Relaxed structures from a DFT study of an O vacancy near the interface of amorphous HfO2 on amorphous InGa3Zn2O8

They can include metastable forms and reference structures, such as a clean host or a free molecule. Learned potentials proposed many of the starting structures, and made any amorphous part.

A reaction's end (Ga30H2Hf40In10O159Zn20, charge +2), relaxed in r2SCAN:
261
Lattice="11 0 0 0 11 0 0 0 25.96" pbc="T T T"
Ga 0.838 4.864 0.129
O 0.572 1.304 0.388
Ga 1.781 9.386 0.536
O 4.183 0.015 0.656
O 4.455 5.753 0.763
O 0.457 8.12 0.919
Zn 4.711 1.899 0.966
O 10.243 5.863 0.951
O 3.402 8.465 0.974
In 9.732 2.434 1.097
O 7.727 9.993 1.252
O 1.763 5.524 1.648
Zn 7.094 8.041 1.57
Zn 7.258 0.882 1.66
O 7.104 5.841 1.667
In 9.782 9.867 1.791
Zn 5.569 4.553 1.981
O 1.077 10.382 1.962
Ga 1.376 1.284 2.136
O 6.197 2.655 2.137
Ga 4.428 9.791 2.085
O 3.11 2.048 2.195
O 0.492 3.003 2.349
Ga 0.526 6.79 2.297
O 8.926 7.778 2.306
Ga 8.85 5.752 2.359
In 3.481 6.715 2.493
O 9.23 0.911 2.567
Zn 2.449 3.859 2.609
O 9.001 3.866 2.644
O 5.751 0.051 2.838
O 5.279 8.002 2.831
O 1.776 7.777 3.286
O 4.123 4.834 3.389
Zn 7.477 3.13 3.538
O 3.332 10.209 3.534
O 10.42 5.952 3.61
Zn 4.048 1.069 3.733
Ga 10.848 4.041 3.787
Ga 1.483 9.669 3.751
O 10.38 9.627 3.892
O 1.101 0.763 4.11
Ga 6.341 7.482 4.234
O 7.795 6.242 4.288
Ga 6.702 10.6 4.309
O 1.61 4.236 4.452
In 9.33 7.879 4.459
In 9.969 0.78 4.606
O 7.363 8.941 4.614
O 10.084 2.957 5.076
O 6.536 3.639 5.069
O 7.942 0.637 5.217
O 3.597 2.342 5.151
Ga 3.279 4.423 5.159
O 3.299 6.467 5.237
O 5.424 0.173 5.587
H 4.257 6.51 5.558
O 1.494 9.216 5.603
Ga 7.025 5.238 5.714
O 5.751 6.681 5.798
In 1.865 1.347 5.974
Ga 2.407 7.776 6.116
Zn 5.197 2.734 6.203
H 4.038 8.63 6.293
O 9.761 7.911 6.475
O 10.805 0.383 6.643
Ga 4.444 10.126 6.729
Ga 10.514 3.497 6.788
O 4.21 4.4 6.801
Zn 10.965 9.386 6.822
Ga 7.04 0.38 6.875
O 1.209 2.852 7.216
O 8.036 5.103 7.216
O 10.656 5.257 7.218
O 2.985 0.066 7.303
O 6.371 1.978 7.534
Zn 5.795 7.682 7.453
Ga 9.235 6.547 7.63
O 6.031 9.749 7.666
O 9.364 2.507 7.827
O 1.943 7.421 7.815
O 8.363 10.723 8.02
Ga 9.893 0.779 8.271
O 7.594 7.474 8.298
Zn 0.943 5.826 8.462
In 7.742 3.508 8.662
Ga 4.222 4.682 8.685
O 4.63 6.736 8.749
O 0.462 9.769 8.718
Ga 7.699 9.228 8.913
Ga 2.24 10.354 8.87
Zn 1.756 2.674 8.987
O 3.762 2.887 9.144
Zn 5.399 1.761 9.196
O 10.278 6.836 9.282
O 6.021 4.576 9.401
Ga 2.947 7.389 9.44
O 3.568 9.201 9.446
O 2.505 5.449 9.614
O 1.925 0.796 9.913
O 9.888 0.968 10.129
O 7.13 2.067 10.138
In 6.36 6.555 10.107
Ga 10.852 8.631 10.082
O 9.068 9.205 10.245
O 6.46 8.9 10.344
O 4.77 0.59 10.52
O 8.865 4.149 10.483
O 1.491 7.819 10.64
O 1.171 3.146 10.735
Ga 4.854 9.805 10.731
Ga 9.556 5.857 10.751
Ga 8.262 0.91 11.044
Zn 0.508 0.402 11.135
In 3.308 1.95 11.18
O 8.104 6.819 11.205
Ga 1.91 4.766 11.465
Zn 7.322 3.489 11.625
O 3.6 3.96 11.716
O 0.019 5.301 11.697
Ga 7.956 8.768 11.725
O 5.104 6.659 11.779
O 0.203 9.574 11.886
In 10.316 3.104 12.022
O 7.623 10.64 12.206
O 4.547 9.307 12.417
O 8.373 2.055 12.533
Ga 4.768 5.054 12.52
Ga 1.211 8.001 12.532
O 0.037 1.264 12.812
O 2.164 6.281 12.848
O 2.883 0.897 12.907
O 6.29 4.16 12.989
Zn 5.718 7.955 13.204
O 1.324 3.685 13.311
O 10.625 7.373 13.394
O 7.609 8.204 13.409
Zn 10.443 10.382 13.474
Zn 3.496 10.176 13.675
O 9.736 4.163 13.814
Hf 0.278 5.482 13.882
Hf 7.437 0.778 14.107
Hf 1.614 1.899 14.101
O 2.148 8.588 14.094
O 4.343 5.237 14.364
Zn 8.96 7.413 14.556
O 5.757 2.018 14.704
O 8.978 10.661 14.711
Hf 3.204 6.889 14.752
O 4.944 7.919 14.972
O 0.604 10.815 15.045
Hf 5.776 4.008 15.053
O 8.484 2.113 15.348
O 6.144 10.597 15.268
O 1.686 5.622 15.386
O 3.065 2.427 15.488
O 3.327 10.558 15.549
O 7.369 5.043 15.605
O 10.098 5.929 15.613
O 0.417 2.224 15.727
Hf 9.165 4.056 15.828
Hf 9.985 0.849 16.091
Hf 4.627 0.978 16.112
O 7.973 7.856 16.168
Hf 1.578 9.447 16.173
Hf 6.193 8.848 16.429
O 2.714 7.654 16.624
O 0.01 8.094 16.697
O 5.424 3.971 17.038
Hf 1.852 2.998 17.14
O 10.978 4.115 17.079
Hf 0.702 6.193 17.09
O 10.177 10.376 17.476
O 5.976 1.222 17.601
O 5.5 7.186 17.561
O 8.464 4.272 17.746
Hf 9.158 8.493 17.737
Hf 6.874 5.626 17.808
O 9.551 1.837 17.863
O 3.52 1.875 17.878
O 4.97 9.72 17.922
O 7.527 9.71 17.876
O 2.182 10.067 17.91
O 2.204 4.825 18.024
Hf 3.705 8.087 18.442
O 1.076 1.776 18.541
O 8.258 6.851 18.698
Hf 5.291 2.847 18.793
Hf 10.075 3.652 18.917
O 10.768 5.77 18.922
O 1.673 7.517 19.005
Hf 10.091 0.42 19.23
Hf 6.424 10.941 19.191
Hf 2.696 0.503 19.302
O 6.131 4.754 19.448
O 10.144 8.448 19.548
O 3.86 6.451 19.666
O 6.929 2.103 19.794
Hf 1.798 5.624 19.924
O 4.645 0.946 19.985
O 3.284 9.424 20.101
O 8.375 10.814 20.095
O 0.79 10.797 20.174
O 0.759 3.898 20.332
O 8.904 4.539 20.329
O 9.894 2.076 20.439
O 4.195 3.457 20.423
Hf 9.467 6.525 20.457
Hf 0.977 8.785 20.507
O 6.144 9.755 20.897
O 2.383 1.587 21.125
Hf 4.747 5.34 21.172
Hf 7.576 3.3 21.261
O 0.403 6.794 21.285
O 8.053 7.705 21.33
Hf 0.582 2.275 21.51
O 2.673 5.621 21.754
Hf 8.103 9.656 21.776
Hf 4.385 9.066 21.855
O 10.271 9.472 21.933
Hf 4.217 2.014 21.973
O 6.631 4.941 22.012
O 5.283 7.199 22.018
O 2.271 8.461 22.151
O 6.218 2.172 22.515
O 4.268 10.98 22.529
O 9.115 5.786 22.574
O 8.691 2.801 22.897
O 4.224 3.97 22.894
Hf 7.208 6.734 22.961
O 0.508 3.463 23.122
Hf 1.612 6.791 23.058
O 0.429 0.943 23.221
O 7.088 8.793 23.425
O 8.666 10.776 23.477
Hf 10.672 10.163 23.73
Hf 9.691 4.325 23.795
O 3.159 1.725 24.028
O 0.343 8.224 24.002
O 4.197 8.925 24.019
Hf 7.084 2.264 24.395
O 3.043 6.35 24.439
O 0.263 5.81 24.509
O 5.729 5.997 24.48
Hf 3.914 10.876 24.547
O 6.069 0.368 24.734
Hf 1.257 2.153 24.673
Hf 4.096 4.486 24.756
O 8.35 6.858 24.832
O 1.888 10.324 24.944
O 8.026 4.021 24.979
Hf 7.488 9.979 25.075
O 5.411 3.056 25.433
Hf 10.165 7.394 25.4
Hf 4.555 7.471 25.354
O 10.648 3.499 25.516
O 2.305 3.809 25.494
O 9.626 9.477 25.504
Zn 7.177 5.53 25.749
O 8.208 1.396 25.907
O 6.17 8.5 25.915

A reaction's end (Ga30H2Hf40In10O159Zn20, charge +2), relaxed in r2SCAN:
261
Lattice="11 0 0 0 11 0 0 0 25.96" pbc="T T T"
Ga 0.89 4.864 0.164
O 0.61 1.338 0.384
Ga 1.841 9.394 0.537
O 4.279 0.008 0.663
O 4.502 5.758 0.777
O 0.526 8.116 0.831
Zn 4.786 1.901 0.966
O 10.292 5.85 0.965
O 3.45 8.459 0.979
In 9.765 2.456 1.081
O 7.78 9.981 1.266
Zn 7.186 8.026 1.565
Zn 7.303 0.856 1.659
O 1.826 5.555 1.695
O 7.183 5.857 1.656
In 9.854 9.886 1.764
O 1.1 10.402 1.935
Zn 5.656 4.57 1.984
Ga 1.429 1.317 2.096
O 6.275 2.651 2.122
Ga 4.531 9.758 2.064
O 3.179 2.052 2.186
Ga 0.525 6.824 2.246
O 0.613 3.094 2.326
O 9.071 7.784 2.286
Ga 8.895 5.712 2.401
O 9.328 0.921 2.526
Zn 2.602 3.885 2.612
In 3.49 6.809 2.554
O 9.059 3.825 2.708
O 5.368 8.011 2.806
O 5.81 0.024 2.913
O 1.685 7.878 3.231
O 4.217 4.905 3.387
O 3.379 10.144 3.478
Zn 7.569 2.875 3.589
O 10.528 5.924 3.627
Zn 4.097 0.962 3.681
Ga 10.919 4.073 3.747
Ga 1.532 9.723 3.74
O 10.444 9.668 3.921
O 1.165 0.844 4.037
O 7.921 6.237 4.224
Ga 6.379 7.449 4.234
In 9.405 7.887 4.429
Ga 6.776 10.555 4.373
In 10.048 0.762 4.58
O 1.845 4.105 4.574
O 7.459 8.897 4.582
O 7.944 0.911 4.988
O 3.235 6.747 4.983
O 10.352 2.938 5.088
O 6.637 3.589 5.059
O 3.825 1.997 5.209
Ga 3.473 4.953 5.161
In 1.83 2.162 5.537
Ga 7.179 5.187 5.617
O 5.8 6.459 5.65
O 1.605 9.327 5.661
O 5.77 10.895 5.893
Ga 2.276 7.708 6.072
Zn 5.156 2.9 6.18
O 9.82 7.881 6.444
H 2.426 10.282 6.528
O 10.693 0.356 6.596
H 4.498 8.51 6.692
Ga 7.23 0.798 6.77
O 4.086 4.447 6.832
Zn 10.902 9.434 6.775
Ga 10.402 3.499 6.864
Ga 4.728 10.039 7.136
O 10.548 5.26 7.228
O 1.071 2.816 7.311
O 7.954 5.179 7.269
O 2.972 10.735 7.267
Zn 5.598 7.235 7.353
O 6.327 2.191 7.531
Ga 9.119 6.639 7.638
O 9.156 2.436 7.689
O 1.915 7.369 7.79
O 8.299 10.71 7.821
Ga 9.834 0.737 8.215
O 7.374 7.643 8.152
Zn 0.848 5.808 8.462
O 5.803 10.418 8.535
In 7.654 3.541 8.688
O 0.388 9.736 8.694
Ga 4.17 4.596 8.783
O 4.522 6.61 8.826
Ga 7.434 9.372 8.893
Ga 2.164 10.223 8.926
Zn 1.782 2.557 9
O 3.776 2.781 9.125
Zn 5.429 1.466 9.177
O 10.157 6.861 9.262
O 5.98 4.578 9.514
Ga 2.849 7.32 9.484
O 3.493 9.113 9.549
O 2.383 5.394 9.63
O 1.954 0.71 9.916
O 9.871 0.959 10.061
O 7.128 1.993 10.093
Ga 10.701 8.652 10.066
In 6.275 6.585 10.169
O 8.914 9.273 10.158
O 8.82 4.118 10.464
O 6.379 8.79 10.461
O 1.349 7.791 10.613
O 1.146 3.056 10.745
Ga 9.504 5.825 10.737
O 4.804 0.625 10.778
Ga 4.821 9.814 10.754
Ga 8.264 0.872 11.03
Zn 0.486 0.42 11.12
In 3.295 1.935 11.22
O 8.079 6.815 11.175
Ga 1.843 4.704 11.47
Zn 7.209 3.417 11.572
O 3.567 3.958 11.676
O 10.962 5.25 11.674
Ga 7.907 8.754 11.711
O 5.027 6.638 11.836
O 0.091 9.566 11.853
In 10.245 3.095 12.019
O 7.625 10.623 12.215
O 4.466 9.274 12.434
O 8.321 2.045 12.509
Ga 4.717 5.023 12.543
Ga 1.132 7.986 12.51
O 10.954 1.248 12.793
O 2.103 6.268 12.832
O 2.764 0.863 12.914
O 6.251 4.129 12.977
Zn 5.671 7.966 13.213
O 1.289 3.674 13.296
O 10.557 7.34 13.365
O 7.57 8.175 13.401
Zn 10.372 10.382 13.462
Zn 3.426 10.17 13.667
O 9.704 4.149 13.818
Hf 0.244 5.471 13.877
Hf 7.387 0.771 14.097
Hf 1.526 1.88 14.103
O 2.067 8.572 14.084
O 4.308 5.208 14.386
Zn 8.903 7.368 14.55
O 5.698 2.006 14.708
Hf 3.166 6.885 14.731
O 8.924 10.65 14.719
Hf 5.779 4 15.048
O 4.907 7.9 14.988
O 0.562 10.836 15.04
O 8.421 2.103 15.344
O 6.105 10.586 15.258
O 1.661 5.61 15.376
O 2.978 2.368 15.494
O 7.375 5.031 15.6
O 10.085 5.909 15.616
O 3.292 10.525 15.55
O 0.307 2.261 15.709
Hf 9.172 4.024 15.837
Hf 9.928 0.84 16.089
Hf 4.588 0.952 16.116
O 7.947 7.829 16.177
Hf 1.539 9.451 16.169
Hf 6.172 8.84 16.418
O 2.676 7.647 16.61
O 10.981 8.085 16.692
O 5.419 3.976 17.032
Hf 1.819 2.989 17.139
O 10.976 4.119 17.101
Hf 0.697 6.195 17.086
O 10.171 10.371 17.472
O 5.96 1.222 17.589
O 5.487 7.192 17.57
O 8.46 4.274 17.749
Hf 9.142 8.487 17.735
Hf 6.875 5.633 17.794
O 9.525 1.836 17.864
O 3.506 1.879 17.884
O 4.948 9.732 17.898
O 7.513 9.711 17.859
O 2.159 10.056 17.912
O 2.207 4.813 18.02
Hf 3.693 8.088 18.426
O 1.052 1.753 18.531
O 8.259 6.85 18.702
Hf 5.288 2.851 18.78
Hf 10.065 3.652 18.924
O 10.772 5.769 18.928
O 1.671 7.511 18.996
Hf 10.103 0.42 19.222
Hf 6.425 10.948 19.179
Hf 2.701 0.491 19.302
O 6.127 4.765 19.436
O 10.152 8.447 19.538
O 3.857 6.459 19.667
O 6.929 2.108 19.782
Hf 1.805 5.618 19.917
O 4.651 0.941 19.98
O 3.288 9.425 20.092
O 8.379 10.814 20.077
O 0.798 10.801 20.185
O 0.764 3.889 20.326
O 8.908 4.544 20.335
O 9.893 2.073 20.441
O 4.209 3.456 20.424
Hf 9.481 6.527 20.455
Hf 0.986 8.781 20.498
O 6.151 9.752 20.885
O 2.397 1.589 21.119
Hf 4.763 5.343 21.161
Hf 7.586 3.292 21.258
O 0.42 6.798 21.283
O 8.063 7.704 21.324
Hf 0.593 2.266 21.5
O 2.683 5.607 21.749
Hf 8.107 9.656 21.761
Hf 4.396 9.06 21.853
O 10.273 9.479 21.911
Hf 4.235 2.015 21.97
O 6.651 4.941 22.003
O 5.299 7.197 22.017
O 2.297 8.457 22.143
O 6.24 2.168 22.512
O 4.286 10.977 22.527
O 9.142 5.791 22.578
O 8.714 2.808 22.896
O 4.251 3.974 22.894
Hf 7.229 6.731 22.956
O 0.536 3.46 23.114
Hf 1.646 6.785 23.055
O 0.456 0.942 23.223
O 7.115 8.79 23.424
O 8.681 10.781 23.461
Hf 10.678 10.166 23.704
Hf 9.727 4.327 23.793
O 3.198 1.732 24.026
O 0.349 8.225 23.958
O 4.237 8.924 24.027
Hf 7.127 2.255 24.389
O 3.086 6.352 24.434
O 0.311 5.808 24.518
O 5.77 5.991 24.48
Hf 3.96 10.876 24.547
O 6.113 0.365 24.721
Hf 1.299 2.165 24.658
Hf 4.138 4.486 24.758
O 8.379 6.857 24.83
O 8.079 4.006 24.997
O 1.948 10.341 24.953
Hf 7.521 9.97 25.07
O 5.458 3.055 25.424
Hf 10.204 7.392 25.371
Hf 4.596 7.46 25.368
O 10.691 3.513 25.513
O 2.346 3.815 25.508
O 9.652 9.481 25.484
Zn 7.221 5.523 25.74
O 8.248 1.383 25.903
O 6.213 8.5 25.928

A reaction's end (Ga30H2Hf40In10O159Zn20, charge +2), relaxed in r2SCAN:
261
Lattice="11 0 0 0 11 0 0 0 25.96" pbc="T T T"
Ga 0.932 4.837 0.143
O 0.706 1.35 0.407
Ga 1.877 9.389 0.535
O 4.3 0.005 0.688
O 4.538 5.745 0.782
O 0.565 8.104 0.828
O 10.34 5.811 0.945
Zn 4.821 1.885 1
O 3.49 8.459 0.966
In 9.806 2.459 1.083
O 7.773 9.971 1.27
Zn 7.232 7.993 1.542
Zn 7.326 0.86 1.645
O 1.863 5.499 1.683
O 7.209 5.859 1.654
In 9.868 9.851 1.738
O 1.163 10.397 1.946
Zn 5.698 4.561 2.015
Ga 1.485 1.307 2.136
O 6.274 2.633 2.149
Ga 4.571 9.756 2.088
Ga 0.558 6.772 2.221
O 9.134 7.735 2.233
O 3.246 2.025 2.312
O 0.628 3.036 2.391
Ga 8.936 5.634 2.381
O 9.396 0.875 2.455
In 3.534 6.783 2.512
O 8.991 3.769 2.6
Zn 2.644 3.869 2.671
O 5.392 8.02 2.788
O 5.823 0.038 2.973
O 1.743 7.81 3.197
O 4.241 4.935 3.434
O 3.409 10.091 3.521
Zn 7.619 2.843 3.611
O 10.565 5.86 3.613
Ga 1.536 9.647 3.72
Zn 4.092 0.94 3.759
Ga 0.143 4.055 3.881
O 10.449 9.654 3.862
O 1.254 0.777 4.109
O 7.944 6.229 4.2
Ga 6.444 7.506 4.2
In 9.473 7.844 4.383
Ga 6.91 10.599 4.361
In 10.134 0.811 4.47
O 7.576 8.922 4.452
O 1.911 4.058 4.596
O 8.057 1.034 4.88
O 10.218 2.979 5.049
O 6.581 3.597 5.024
O 3.233 6.777 5.126
Ga 3.397 4.987 5.2
H 4.139 9.261 5.218
O 3.978 1.44 5.65
Ga 7.157 5.197 5.557
O 5.828 6.544 5.614
O 1.47 9.255 5.596
H 4.463 8.939 5.83
O 6.157 10.825 5.998
In 1.854 1.228 6.07
Ga 2.189 7.729 6.13
Zn 5.133 2.947 6.167
O 9.831 7.814 6.42
O 10.764 0.359 6.563
Ga 7.532 1.022 6.734
Ga 10.434 3.381 6.83
O 4.122 4.464 6.83
Zn 10.888 9.388 6.764
Ga 4.652 0.005 6.982
O 7.867 5.212 7.247
O 1.085 2.689 7.312
O 10.476 5.119 7.357
Zn 5.671 7.063 7.379
O 2.867 10.855 7.367
O 6.322 2.194 7.512
O 9.083 2.296 7.591
Ga 9.074 6.633 7.635
O 8.334 10.722 7.821
O 1.799 7.429 7.851
O 7.361 7.691 8.139
Ga 9.924 0.608 8.292
Zn 0.782 5.817 8.506
O 5.597 10.483 8.512
In 7.659 3.57 8.666
O 0.284 9.861 8.705
Ga 4.148 4.613 8.794
O 4.474 6.667 8.791
Ga 7.306 9.458 8.81
Ga 2.136 10.259 8.943
Zn 1.745 2.606 9.048
O 3.761 2.797 9.124
Zn 5.454 1.501 9.234
O 10.098 6.896 9.245
O 5.961 4.633 9.488
Ga 2.783 7.349 9.505
O 2.367 5.427 9.642
O 3.373 9.122 9.67
O 1.927 0.74 9.969
O 9.888 1.031 10.099
O 7.145 2.038 10.082
Ga 10.62 8.703 10.067
O 8.848 9.344 10.13
In 6.231 6.642 10.174
O 8.791 4.159 10.431
O 6.329 8.857 10.405
O 1.23 7.795 10.611
Ga 9.467 5.864 10.731
Ga 4.769 9.873 10.729
O 1.122 3.111 10.771
O 4.826 0.687 10.853
Ga 8.264 0.905 11.033
Zn 0.491 0.448 11.191
In 3.284 1.965 11.241
O 8.042 6.863 11.158
Ga 1.824 4.748 11.502
Zn 7.207 3.458 11.572
O 3.553 3.992 11.672
O 10.914 5.279 11.682
Ga 7.858 8.816 11.673
O 4.988 6.678 11.834
O 0.037 9.602 11.865
In 10.227 3.125 12.025
O 7.596 10.672 12.212
O 4.471 9.332 12.431
O 8.309 2.086 12.505
Ga 4.708 5.054 12.541
Ga 1.084 8.019 12.506
O 10.927 1.29 12.839
O 2.068 6.3 12.816
O 2.725 0.884 12.921
O 6.24 4.163 12.975
Zn 5.648 8.018 13.209
O 1.278 3.716 13.31
O 10.525 7.373 13.383
O 7.545 8.224 13.366
Zn 10.341 10.402 13.484
Zn 3.408 10.194 13.666
O 9.687 4.169 13.828
Hf 0.211 5.503 13.888
Hf 7.366 0.797 14.098
Hf 1.516 1.923 14.116
O 2.05 8.594 14.068
O 4.285 5.234 14.379
Zn 8.879 7.434 14.528
O 5.685 2.03 14.707
Hf 3.149 6.915 14.721
O 8.889 10.665 14.73
O 4.894 7.923 14.985
O 0.53 10.828 15.05
Hf 5.75 4.022 15.053
O 8.415 2.124 15.345
O 6.088 10.608 15.259
O 1.645 5.645 15.368
O 2.98 2.401 15.503
O 7.348 5.05 15.609
O 10.069 5.925 15.63
O 3.271 10.552 15.551
O 0.32 2.246 15.737
Hf 9.148 4.049 15.842
Hf 9.91 0.85 16.095
Hf 4.58 0.968 16.12
O 7.942 7.86 16.16
Hf 1.528 9.464 16.175
Hf 6.16 8.859 16.417
O 2.675 7.667 16.604
O 10.977 8.095 16.699
O 5.399 3.977 17.032
O 10.968 4.124 17.096
Hf 0.69 6.203 17.089
Hf 1.815 2.99 17.155
O 10.151 10.38 17.479
O 5.956 1.227 17.591
O 5.482 7.203 17.563
Hf 9.136 8.494 17.735
O 8.446 4.277 17.753
Hf 6.866 5.643 17.796
O 9.519 1.843 17.87
O 3.499 1.877 17.892
O 4.934 9.742 17.893
O 7.5 9.713 17.865
O 2.14 10.065 17.92
O 2.204 4.82 18.016
Hf 3.69 8.091 18.425
O 1.044 1.759 18.555
O 8.257 6.854 18.692
Hf 5.288 2.854 18.784
Hf 10.062 3.655 18.923
O 10.772 5.767 18.929
O 1.67 7.508 18.99
Hf 10.105 0.427 19.227
Hf 6.428 10.954 19.184
Hf 2.703 0.489 19.312
O 6.109 4.775 19.429
O 10.154 8.444 19.535
O 3.859 6.467 19.672
O 6.932 2.11 19.783
Hf 1.809 5.617 19.919
O 4.656 0.938 19.984
O 3.288 9.426 20.091
O 8.383 10.815 20.082
O 0.795 10.803 20.198
O 0.765 3.889 20.323
O 8.9 4.546 20.326
O 9.882 2.081 20.448
O 4.209 3.45 20.426
Hf 9.49 6.522 20.454
Hf 0.987 8.779 20.498
O 6.157 9.741 20.881
O 2.408 1.583 21.127
Hf 4.777 5.335 21.158
Hf 7.613 3.27 21.267
O 0.432 6.793 21.281
O 8.066 7.689 21.317
Hf 0.6 2.26 21.496
O 2.693 5.594 21.748
Hf 8.114 9.641 21.757
Hf 4.405 9.048 21.851
O 10.282 9.456 21.909
Hf 4.252 2.005 21.972
O 6.668 4.924 21.996
O 5.311 7.185 22.022
O 2.309 8.449 22.14
O 6.26 2.151 22.515
O 4.301 10.962 22.527
O 9.16 5.774 22.569
O 8.737 2.792 22.903
O 4.275 3.965 22.892
Hf 7.248 6.712 22.956
O 0.557 3.447 23.107
Hf 1.667 6.775 23.055
O 0.467 0.925 23.221
O 7.138 8.772 23.422
O 8.697 10.764 23.457
Hf 10.689 10.149 23.698
Hf 9.751 4.317 23.794
O 3.232 1.717 24.017
O 0.365 8.212 23.961
O 4.258 8.914 24.024
Hf 7.15 2.243 24.395
O 3.108 6.339 24.436
O 0.337 5.792 24.508
O 5.794 5.972 24.477
Hf 3.99 10.867 24.549
O 6.126 0.349 24.722
Hf 1.332 2.139 24.653
Hf 4.173 4.471 24.757
O 8.412 6.827 24.823
O 8.103 3.992 24.997
O 1.977 10.336 24.951
Hf 7.537 9.96 25.071
O 5.48 3.036 25.433
Hf 10.23 7.372 25.379
Hf 4.623 7.452 25.359
O 10.729 3.484 25.499
O 2.385 3.79 25.495
O 9.668 9.466 25.487
Zn 7.242 5.504 25.744
O 8.274 1.36 25.889
O 6.252 8.471 25.908
